Relaxed crystal structures

MgIn2O4 (Fd-3m), relaxed in r2SCAN+U:
{"group": "Fd-3m", "origin": 2, "cell": {"a": 8.944}, "sites": [["Mg", "8a", 0.125, 0.125, 0.125], ["In", "16d", 0.5, 0.5, 0.5], ["O", "32e", 0.256, 0.256, 0.256]]}
